Relaxed surfaces of Bi2Ge2S5 (P-3m1)

Miller indices refer to the conventional cell with roughly a = 4.0 Å, c = 16.5 Å. A slab's termination, or an adsorbate's site, needn't be the most stable one. Unless it was free, the lattice is the bulk crystal's, which may come from another functional.

A (0001) slab (4 Bi, 4 Ge and 10 S atoms), relaxed in r2SCAN+rVV10 with the first 10 atoms held:
18
Lattice="3.925 0 0 -1.9625 3.3991 0 0 0 42.9526" pbc="T T F"
S 0 0 13.648
Ge 0 2.266 15.168
S 1.962 1.133 16.662
Bi 0 0 18.585
S 0 2.266 20.065
S 1.962 1.133 22.887
Bi 0 0 24.367
S 0 2.266 26.29
Ge 1.962 1.133 27.785
S 0 0 29.305
S 1.962 1.133 7.229
Bi 0 0 8.703
S 0 2.266 10.634
Ge 1.962 1.133 12.12
Ge 0 2.266 30.832
S 1.962 1.133 32.319
Bi 0 0 34.25
S 0 2.266 35.724

A (0001) slab (2 Bi, 2 Ge and 5 S atoms), relaxed in RPBE with the first 5 atoms held:
9
Lattice="3.925 0 0 -1.9625 3.3991 0 0 0 27.36" pbc="T T F"
S 0 2.266 10.653
Ge 1.962 1.133 12.152
S 0 0 13.68
Ge 0 2.266 15.207
S 1.962 1.133 16.707
S 1.962 1.133 7.136
Bi 0 0 8.655
Bi 0 0 18.705
S 0 2.266 20.224

A (0001) slab with C added as an adsorbate (6 Bi, 1 C, 6 Ge and 15 S atoms, net moment 2 μB), relaxed in RPBE with the first 21 atoms held:
28
Lattice="0 6.7982 0 -5.8874 3.3991 0 0 0 27.36" pbc="T T F"
S -1.962 1.133 5.886
S -3.925 4.532 5.886
S 0 4.532 5.886
Bi 0 0 7.405
Bi -1.962 3.399 7.405
Bi -3.925 6.798 7.405
S -3.925 2.266 9.403
S 0 2.266 9.403
S -1.962 5.665 9.403
Ge -1.962 1.133 10.902
Ge -3.925 4.532 10.902
Ge 0 4.532 10.902
S 0 0 12.43
S -1.962 3.399 12.43
S -3.925 6.798 12.43
Ge -3.925 2.266 13.957
Ge 0 2.266 13.957
Ge -1.962 5.665 13.957
S -1.962 1.133 15.457
S -3.925 4.532 15.457
S 0 4.532 15.457
Bi -1.964 3.454 17.475
Bi -3.878 6.769 17.475
Bi -0.054 6.767 17.476
C -1.966 5.663 18.638
S -3.926 2.267 18.974
S 0.001 2.265 18.974
S -1.966 5.663 20.285

A (0001) slab (6 Bi, 6 Ge and 15 S atoms), relaxed in RPBE with the first 21 atoms held:
27
Lattice="0 6.7982 0 -5.8874 3.3991 0 0 0 27.36" pbc="T T F"
S -1.962 1.133 5.886
S -3.925 4.532 5.886
S 0 4.532 5.886
Bi 0 0 7.405
Bi -1.962 3.399 7.405
Bi -3.925 6.798 7.405
S -3.925 2.266 9.403
S 0 2.266 9.403
S -1.962 5.665 9.403
Ge -1.962 1.133 10.902
Ge -3.925 4.532 10.902
Ge 0 4.532 10.902
S 0 0 12.43
S -1.962 3.399 12.43
S -3.925 6.798 12.43
Ge -3.925 2.266 13.957
Ge 0 2.266 13.957
Ge -1.962 5.665 13.957
S -1.962 1.133 15.457
S -3.925 4.532 15.457
S 0 4.532 15.457
Bi 0 0 17.454
Bi -1.963 3.399 17.453
Bi -3.925 6.798 17.453
S -3.925 2.266 18.976
S 0 2.266 18.976
S -1.963 5.665 18.974
